Relaxed structures from a DFT study of CCCC adsorbed on Ru(0001)

They can include metastable forms and reference structures, such as a clean host or a free molecule. Learned potentials proposed many of the starting structures, and made any amorphous part.

A slab (C4Ru64), relaxed in rev-vdW-DF2 with the first 32 atoms held:
68
Lattice="10.8425 0 0 -5.4212 9.3898 0 0 0 22.5" pbc="T T F"
Ru 0 1.565 6
Ru 2.711 1.565 6
Ru 5.421 1.565 6
Ru 8.132 1.565 6
Ru -1.355 3.912 6
Ru 1.355 3.912 6
Ru 4.066 3.912 6
Ru 6.777 3.912 6
Ru -2.711 6.26 6
Ru 0 6.26 6
Ru 2.711 6.26 6
Ru 5.421 6.26 6
Ru -4.066 8.607 6
Ru -1.355 8.607 6
Ru 1.355 8.607 6
Ru 4.066 8.607 6
Ru 1.355 0.783 8.138
Ru 4.066 0.783 8.138
Ru 6.777 0.783 8.138
Ru 9.487 0.783 8.138
Ru 0 3.13 8.138
Ru 2.711 3.13 8.138
Ru 5.421 3.13 8.138
Ru 8.132 3.13 8.138
Ru -1.355 5.477 8.138
Ru 1.355 5.477 8.138
Ru 4.066 5.477 8.138
Ru 6.777 5.477 8.138
Ru -2.711 7.825 8.138
Ru 0 7.825 8.138
Ru 2.711 7.825 8.138
Ru 5.421 7.825 8.138
Ru 5.439 1.563 10.233
Ru -2.706 6.217 10.25
Ru -1.345 8.62 10.244
Ru 1.375 8.618 10.245
Ru 0.012 1.546 10.276
Ru 2.721 1.556 10.303
Ru 8.143 1.561 10.276
Ru -1.338 3.907 10.282
Ru 1.35 3.916 10.288
Ru 4.071 3.904 10.271
Ru 6.777 3.909 10.264
Ru 2.699 6.247 10.281
Ru 0.007 6.253 10.253
Ru 5.425 6.256 10.269
Ru -4.075 8.614 10.271
Ru 4.078 8.605 10.274
Ru 6.797 0.777 12.315
Ru 9.48 0.764 12.332
Ru 0.01 3.062 12.338
Ru 5.408 3.104 12.317
Ru 8.127 3.135 12.329
Ru 2.699 3.188 12.342
Ru 4.046 5.477 12.327
Ru 6.765 5.466 12.32
Ru -2.776 7.757 12.33
Ru 2.736 7.846 12.324
Ru 5.385 7.789 12.335
Ru 0.02 7.898 12.342
Ru 4.075 0.858 12.413
Ru -1.427 5.408 12.397
Ru 1.41 0.766 12.47
Ru 1.36 5.472 12.462
C -0.057 6.263 13.705
C -2.58 9.336 13.796
C -0.96 7.197 14.133
C -1.699 8.332 14.087

A slab (C4Ru64), relaxed in rev-vdW-DF2 with the first 32 atoms held:
68
Lattice="10.8425 0 0 -5.4212 9.3898 0 0 0 22.5" pbc="T T F"
Ru 0 1.565 6
Ru 2.711 1.565 6
Ru 5.421 1.565 6
Ru 8.132 1.565 6
Ru -1.355 3.912 6
Ru 1.355 3.912 6
Ru 4.066 3.912 6
Ru 6.777 3.912 6
Ru -2.711 6.26 6
Ru 0 6.26 6
Ru 2.711 6.26 6
Ru 5.421 6.26 6
Ru -4.066 8.607 6
Ru -1.355 8.607 6
Ru 1.355 8.607 6
Ru 4.066 8.607 6
Ru 1.355 0.783 8.138
Ru 4.066 0.783 8.138
Ru 6.777 0.783 8.138
Ru 9.487 0.783 8.138
Ru 0 3.13 8.138
Ru 2.711 3.13 8.138
Ru 5.421 3.13 8.138
Ru 8.132 3.13 8.138
Ru -1.355 5.477 8.138
Ru 1.355 5.477 8.138
Ru 4.066 5.477 8.138
Ru 6.777 5.477 8.138
Ru -2.711 7.825 8.138
Ru 0 7.825 8.138
Ru 2.711 7.825 8.138
Ru 5.421 7.825 8.138
Ru 8.172 1.583 10.25
Ru 0.011 6.246 10.233
Ru 2.712 6.237 10.245
Ru 1.349 8.591 10.244
Ru 0.014 1.553 10.282
Ru 2.733 1.564 10.276
Ru 5.412 1.57 10.271
Ru -1.352 3.914 10.264
Ru 1.364 3.905 10.276
Ru 4.074 3.903 10.274
Ru 6.782 3.912 10.269
Ru -2.701 6.26 10.271
Ru 5.426 6.277 10.281
Ru -4.072 8.61 10.288
Ru -1.342 8.603 10.303
Ru 4.075 8.605 10.253
Ru 1.419 0.808 12.338
Ru 6.802 0.874 12.329
Ru -0.007 3.132 12.33
Ru 2.723 3.145 12.332
Ru 8.136 3.146 12.32
Ru 5.435 3.18 12.335
Ru 4.06 5.445 12.324
Ru -1.338 5.502 12.318
Ru 1.37 5.463 12.315
Ru 6.767 5.495 12.327
Ru -2.766 7.806 12.342
Ru 2.658 7.771 12.342
Ru 9.511 0.88 12.398
Ru -0.06 7.78 12.414
Ru 4.107 0.744 12.47
Ru 5.429 7.823 12.462
C 4.035 8.654 13.705
C 0.112 9.305 13.796
C 1.422 9.042 14.086
C 2.775 8.975 14.129

A slab (C4Ru64), relaxed in rev-vdW-DF2 with the first 32 atoms held:
68
Lattice="10.8425 0 0 -5.4212 9.3898 0 0 0 22.5" pbc="T T F"
Ru 0 1.565 6
Ru 2.711 1.565 6
Ru 5.421 1.565 6
Ru 8.132 1.565 6
Ru -1.355 3.912 6
Ru 1.355 3.912 6
Ru 4.066 3.912 6
Ru 6.777 3.912 6
Ru -2.711 6.26 6
Ru 0 6.26 6
Ru 2.711 6.26 6
Ru 5.421 6.26 6
Ru -4.066 8.607 6
Ru -1.355 8.607 6
Ru 1.355 8.607 6
Ru 4.066 8.607 6
Ru 1.355 0.783 8.138
Ru 4.066 0.783 8.138
Ru 6.777 0.783 8.138
Ru 9.487 0.783 8.138
Ru 0 3.13 8.138
Ru 2.711 3.13 8.138
Ru 5.421 3.13 8.138
Ru 8.132 3.13 8.138
Ru -1.355 5.477 8.138
Ru 1.355 5.477 8.138
Ru 4.066 5.477 8.138
Ru 6.777 5.477 8.138
Ru -2.711 7.825 8.138
Ru 0 7.825 8.138
Ru 2.711 7.825 8.138
Ru 5.421 7.825 8.138
Ru 5.406 1.569 10.242
Ru -1.356 8.617 10.233
Ru 1.342 8.604 10.245
Ru 0 1.578 10.284
Ru 2.72 1.565 10.276
Ru 8.141 1.564 10.252
Ru -1.355 3.901 10.286
Ru 1.369 3.919 10.277
Ru 4.066 3.915 10.275
Ru 6.802 3.899 10.279
Ru 2.715 6.241 10.269
Ru -2.698 6.257 10.271
Ru 0.009 6.259 10.304
Ru 5.433 6.252 10.267
Ru -4.057 8.6 10.266
Ru 4.105 8.623 10.252
Ru 1.353 0.776 12.327
Ru 4.069 0.795 12.319
Ru 6.705 0.76 12.346
Ru 2.727 3.131 12.333
Ru 5.399 3.138 12.321
Ru 0.052 3.172 12.338
Ru -1.397 5.436 12.346
Ru 4.114 5.46 12.331
Ru 6.793 5.454 12.33
Ru -2.681 7.825 12.318
Ru 2.801 7.8 12.325
Ru 5.442 7.817 12.317
Ru 9.586 0.749 12.402
Ru -0.061 7.788 12.412
Ru 8.132 3.129 12.464
Ru 1.359 5.527 12.472
C 8.165 1.509 13.715
C 1.343 7.167 13.804
C 7.805 0.253 14.123
C 1.765 8.436 14.085

A slab (C4Ru64), relaxed in rev-vdW-DF2 with the first 32 atoms held:
68
Lattice="10.8425 0 0 -5.4212 9.3898 0 0 0 22.5" pbc="T T F"
Ru 0 1.565 6
Ru 2.711 1.565 6
Ru 5.421 1.565 6
Ru 8.132 1.565 6
Ru -1.355 3.912 6
Ru 1.355 3.912 6
Ru 4.066 3.912 6
Ru 6.777 3.912 6
Ru -2.711 6.26 6
Ru 0 6.26 6
Ru 2.711 6.26 6
Ru 5.421 6.26 6
Ru -4.066 8.607 6
Ru -1.355 8.607 6
Ru 1.355 8.607 6
Ru 4.066 8.607 6
Ru 1.355 0.783 8.138
Ru 4.066 0.783 8.138
Ru 6.777 0.783 8.138
Ru 9.487 0.783 8.138
Ru 0 3.13 8.138
Ru 2.711 3.13 8.138
Ru 5.421 3.13 8.138
Ru 8.132 3.13 8.138
Ru -1.355 5.477 8.138
Ru 1.355 5.477 8.138
Ru 4.066 5.477 8.138
Ru 6.777 5.477 8.138
Ru -2.711 7.825 8.138
Ru 0 7.825 8.138
Ru 2.711 7.825 8.138
Ru 5.421 7.825 8.138
Ru 0.008 1.566 10.265
Ru 2.716 1.562 10.264
Ru 5.431 1.557 10.255
Ru 8.135 1.558 10.256
Ru -1.342 3.911 10.255
Ru 1.363 3.92 10.272
Ru 4.064 3.91 10.255
Ru 6.784 3.908 10.287
Ru -2.704 6.253 10.27
Ru 0.006 6.258 10.274
Ru 2.718 6.256 10.274
Ru 5.426 6.25 10.268
Ru -4.06 8.6 10.257
Ru -1.351 8.599 10.26
Ru 1.358 8.616 10.286
Ru 4.072 8.599 10.262
Ru 1.359 0.783 12.319
Ru 2.676 3.144 12.323
Ru 0.044 3.15 12.321
Ru -1.361 5.476 12.326
Ru 1.36 5.493 12.325
Ru 4.08 5.48 12.326
Ru 6.779 5.492 12.334
Ru -2.717 7.818 12.323
Ru 0.009 7.801 12.332
Ru 2.703 7.795 12.33
Ru 5.428 7.817 12.322
Ru 3.962 0.718 12.395
Ru 9.592 0.727 12.388
Ru 5.399 3.208 12.412
Ru 8.163 3.213 12.414
Ru 6.777 0.764 12.47
C 4.982 1.513 13.799
C 8.559 1.511 13.788
C 6.09 2.169 14.166
C 7.456 2.178 14.163

A slab (C4Ru64), relaxed in rev-vdW-DF2 with the first 32 atoms held:
68
Lattice="10.8425 0 0 -5.4212 9.3898 0 0 0 22.5" pbc="T T F"
Ru 0 1.565 6
Ru 2.711 1.565 6
Ru 5.421 1.565 6
Ru 8.132 1.565 6
Ru -1.355 3.912 6
Ru 1.355 3.912 6
Ru 4.066 3.912 6
Ru 6.777 3.912 6
Ru -2.711 6.26 6
Ru 0 6.26 6
Ru 2.711 6.26 6
Ru 5.421 6.26 6
Ru -4.066 8.607 6
Ru -1.355 8.607 6
Ru 1.355 8.607 6
Ru 4.066 8.607 6
Ru 1.355 0.783 8.138
Ru 4.066 0.783 8.138
Ru 6.777 0.783 8.138
Ru 9.487 0.783 8.138
Ru 0 3.13 8.138
Ru 2.711 3.13 8.138
Ru 5.421 3.13 8.138
Ru 8.132 3.13 8.138
Ru -1.355 5.477 8.138
Ru 1.355 5.477 8.138
Ru 4.066 5.477 8.138
Ru 6.777 5.477 8.138
Ru -2.711 7.825 8.138
Ru 0 7.825 8.138
Ru 2.711 7.825 8.138
Ru 5.421 7.825 8.138
Ru 0.02 1.576 10.245
Ru 8.142 1.578 10.244
Ru -1.338 3.91 10.233
Ru 1.359 8.564 10.25
Ru 2.723 1.563 10.274
Ru 5.412 1.571 10.271
Ru 1.366 3.909 10.276
Ru 4.077 3.894 10.276
Ru 6.787 3.904 10.304
Ru -2.706 6.251 10.271
Ru 0 6.256 10.264
Ru 2.728 6.254 10.282
Ru 5.415 6.264 10.288
Ru -4.078 8.595 10.281
Ru -1.352 8.603 10.269
Ru 4.073 8.601 10.253
Ru 4.029 0.746 12.335
Ru 6.711 0.715 12.33
Ru 1.38 0.804 12.324
Ru 9.508 0.856 12.341
Ru 0.02 3.125 12.315
Ru 2.704 3.112 12.332
Ru 4.076 5.41 12.338
Ru -1.369 5.451 12.318
Ru 1.35 5.483 12.329
Ru 6.765 5.535 12.342
Ru -2.731 7.825 12.327
Ru -0.012 7.814 12.32
Ru 8.141 3.205 12.414
Ru 2.638 7.756 12.397
Ru 5.475 3.114 12.47
Ru 5.425 7.821 12.462
C 4.007 8.613 13.706
C 6.903 2.295 13.796
C 8.524 0.157 14.131
C 7.786 1.293 14.087
